Relaxed structures: Fm-3m Rh(111) on Cmc21 BaMgF4(010)

11 cells of Rh(111) on 3 of BaMgF4(010), with [21-3] along [10-1]; the film is strained by +4.9% and −1.2% in the plane and −0.8% along its normal. The learned potential PET-MAD placed the film on the substrate, for up to three pairs of terminations. DFT then relaxed up to 6 Å on each side of the interface, with the rest of the substrate held and the rest of the film rigid, and the same atoms of each slab alone.

The interface (Ba18F72Mg18Rh66), relaxed in r2SCAN+rVV10:
174
Lattice="4.1085 5.7646 0 -8.217 5.7646 0 0 0 46.08" pbc="T T F"
F -2.054 4.315 6.627
F 2.054 4.315 6.627
F -2.054 10.079 6.627
F -6.163 7.196 7.003
F -2.054 7.196 7.003
F 2.054 7.196 7.003
Ba -4.111 2.891 7.491
Ba -0.003 2.891 7.491
Ba -4.111 8.656 7.491
Mg -6.162 5.606 8.068
Mg -2.054 5.606 8.068
Mg 2.055 5.606 8.068
F -4.109 5.572 8.239
F 0 5.572 8.239
F -4.109 11.337 8.239
F -2.055 3.886 9.149
F 2.054 3.886 9.149
F -2.055 9.651 9.149
F -6.163 6.726 9.701
F -2.054 6.726 9.701
F 2.054 6.726 9.701
F 0.001 2.664 10.53
F -4.108 8.429 10.53
F 0.001 8.429 10.53
Mg -2.053 2.69 10.672
Mg -6.161 8.455 10.672
Mg -2.053 8.455 10.672
Ba -4.109 5.752 11.5
Ba 0 5.752 11.5
Ba -4.109 11.516 11.5
F -2.054 4.199 11.859
F 2.054 4.199 11.859
F -2.054 9.963 11.859
F -2.054 1.515 12.227
F -6.163 7.279 12.227
F -2.054 7.279 12.227
F -4.108 4.397 13.749
F 0 4.397 13.749
F -4.109 10.162 13.749
F 0 1.317 14.117
F -4.108 7.081 14.117
F 0 7.081 14.117
Ba -2.054 2.869 14.476
Ba -6.163 8.634 14.476
Ba -2.054 8.634 14.476
Mg -4.109 5.569 15.302
Mg 0 5.569 15.302
Mg -4.109 11.334 15.302
F -6.163 5.54 15.426
F -2.054 5.54 15.426
F 2.054 5.54 15.426
F -4.109 3.819 16.232
F 0 3.819 16.232
F -4.109 9.584 16.232
F 0 0.937 16.867
F -4.108 6.702 16.867
F 0 6.702 16.867
F -2.054 2.657 17.672
F -6.163 8.422 17.672
F -2.054 8.422 17.672
Mg 0 2.687 17.796
Mg -4.108 8.452 17.796
Mg 0 8.452 17.796
Ba -6.163 5.752 18.622
Ba -2.054 5.752 18.622
Ba 2.054 5.752 18.622
F -4.108 4.199 18.981
F 0 4.199 18.981
F -4.108 9.963 18.981
F 0 1.515 19.349
F -4.108 7.279 19.349
F 0 7.279 19.349
F -6.163 4.397 20.871
F -2.054 4.397 20.871
F 2.054 4.397 20.871
F -6.163 7.081 21.239
F -2.054 7.081 21.239
F 2.054 7.081 21.239
Ba 0.001 2.866 21.602
Ba -4.104 8.63 21.609
Ba -0.004 8.628 21.622
Mg -6.162 5.568 22.433
Mg -2.067 5.573 22.421
Mg 2.07 5.573 22.424
F -4.112 5.536 22.553
F 0.006 5.558 22.568
F -4.105 11.304 22.558
F 2.03 3.805 23.342
F -2.061 9.56 23.334
F -2.016 3.864 23.429
F -6.169 6.742 23.992
F -2.075 6.726 23.973
F 2.091 6.743 23.979
F 0.002 8.423 24.733
F -4.078 8.418 24.822
F -0.016 2.695 24.903
Mg -2.105 2.691 25.009
Mg -6.126 8.49 24.965
Mg -2.02 8.468 24.966
Ba -0.02 5.632 25.536
Ba 0.019 0.047 25.706
Ba -4.089 5.792 25.713
F -6.146 4.316 25.979
F 2.106 4.333 25.971
F -2.101 4.215 26.181
F -1.902 7.205 26.472
F 1.864 7.205 26.501
F -6.109 7.349 26.512
Rh -2.053 4.09 28.789
Rh -1.342 6.739 28.787
Rh 1.349 7.206 28.78
Rh -5.781 8.23 28.81
Rh -0.165 1.963 28.883
Rh -4.68 3.556 28.865
Rh 0.574 4.567 28.875
Rh 3.174 5.093 28.881
Rh -6.52 5.611 28.888
Rh -3.931 6.15 28.917
Rh -3.173 8.794 28.869
Rh -1.676 2.552 30.941
Rh -0.945 5.171 30.908
Rh -0.157 7.738 30.908
Rh -4.666 9.307 30.946
Rh 0.186 0.421 30.97
Rh 0.956 3.041 30.97
Rh -3.529 4.595 30.964
Rh 1.672 5.699 30.963
Rh -5.421 6.725 30.991
Rh -2.782 7.247 30.983
Rh -2.047 9.864 30.982
Rh -1.293 0.992 33.103
Rh -3.146 3.069 33.103
Rh -0.538 3.612 33.096
Rh 2.078 4.128 33.1
Rh -5.014 5.165 33.111
Rh -2.401 5.692 33.104
Rh 0.205 6.225 33.099
Rh -6.893 7.271 33.115
Rh -4.27 7.794 33.112
Rh -1.651 8.315 33.108
Rh -3.523 10.414 33.109
Rh -0.144 2.063 35.276
Rh -4.626 3.635 35.276
Rh -2.011 4.159 35.276
Rh 0.603 4.683 35.276
Rh 3.218 5.207 35.276
Rh -6.493 5.731 35.276
Rh -3.879 6.255 35.276
Rh -1.264 6.779 35.276
Rh 1.35 7.303 35.276
Rh -5.746 8.351 35.276
Rh -3.132 8.876 35.276
Rh 0.242 0.516 37.421
Rh -1.625 2.612 37.421
Rh 0.99 3.136 37.421
Rh -3.493 4.709 37.421
Rh -0.878 5.233 37.421
Rh 1.736 5.757 37.421
Rh -5.36 6.805 37.421
Rh -2.745 7.329 37.421
Rh -0.131 7.853 37.421
Rh -4.613 9.425 37.421
Rh -1.998 9.949 37.421
Rh -1.234 1.072 39.529
Rh -3.101 3.169 39.529
Rh -0.487 3.693 39.529
Rh 2.127 4.217 39.529
Rh -4.969 5.265 39.529
Rh -2.354 5.789 39.529
Rh 0.26 6.313 39.529
Rh -6.837 7.361 39.529
Rh -4.222 7.885 39.529
Rh -1.607 8.409 39.529
Rh -3.475 10.505 39.529

The strained slab of Fm-3m Rh(111) alone (Rh66), relaxed in r2SCAN+rVV10:
66
Lattice="4.1085 5.7646 0 -8.217 5.7646 0 0 0 24" pbc="T T F"
Rh -0.171 1.971 6.667
Rh -4.654 3.544 6.667
Rh -2.039 4.069 6.667
Rh 0.575 4.593 6.667
Rh 3.19 5.117 6.667
Rh -6.521 5.641 6.667
Rh -3.906 6.165 6.667
Rh -1.291 6.688 6.667
Rh 1.323 7.213 6.667
Rh -5.773 8.26 6.667
Rh -3.16 8.786 6.667
Rh 0.202 0.433 8.772
Rh -1.665 2.53 8.771
Rh 0.949 3.054 8.771
Rh -3.533 4.626 8.771
Rh -0.919 5.15 8.772
Rh 1.696 5.674 8.771
Rh -5.4 6.722 8.771
Rh -2.786 7.247 8.771
Rh -0.171 7.771 8.771
Rh -4.654 9.343 8.772
Rh -2.039 9.867 8.771
Rh -1.275 0.984 10.922
Rh -3.142 3.081 10.922
Rh -0.527 3.605 10.923
Rh 2.087 4.129 10.922
Rh -5.01 5.177 10.923
Rh -2.395 5.701 10.922
Rh 0.219 6.225 10.923
Rh -6.877 7.273 10.923
Rh -4.262 7.797 10.923
Rh -1.648 8.321 10.922
Rh -3.515 10.417 10.923
Rh -0.136 2.067 13.091
Rh -4.618 3.639 13.091
Rh -2.003 4.163 13.091
Rh 0.611 4.687 13.091
Rh 3.226 5.211 13.091
Rh -6.485 5.735 13.091
Rh -3.871 6.259 13.091
Rh -1.256 6.783 13.091
Rh 1.358 7.307 13.091
Rh -5.738 8.355 13.091
Rh -3.124 8.879 13.091
Rh 0.251 0.52 15.236
Rh -1.617 2.616 15.236
Rh 0.998 3.14 15.236
Rh -3.484 4.712 15.236
Rh -0.87 5.237 15.236
Rh 1.745 5.761 15.236
Rh -5.352 6.809 15.236
Rh -2.737 7.333 15.236
Rh -0.123 7.857 15.236
Rh -4.605 9.429 15.236
Rh -1.99 9.953 15.236
Rh -1.226 1.076 17.344
Rh -3.093 3.172 17.344
Rh -0.479 3.696 17.344
Rh 2.136 4.221 17.344
Rh -4.961 5.269 17.344
Rh -2.346 5.793 17.344
Rh 0.268 6.317 17.344
Rh -6.828 7.365 17.344
Rh -4.214 7.889 17.344
Rh -1.599 8.413 17.344
Rh -3.467 10.509 17.344
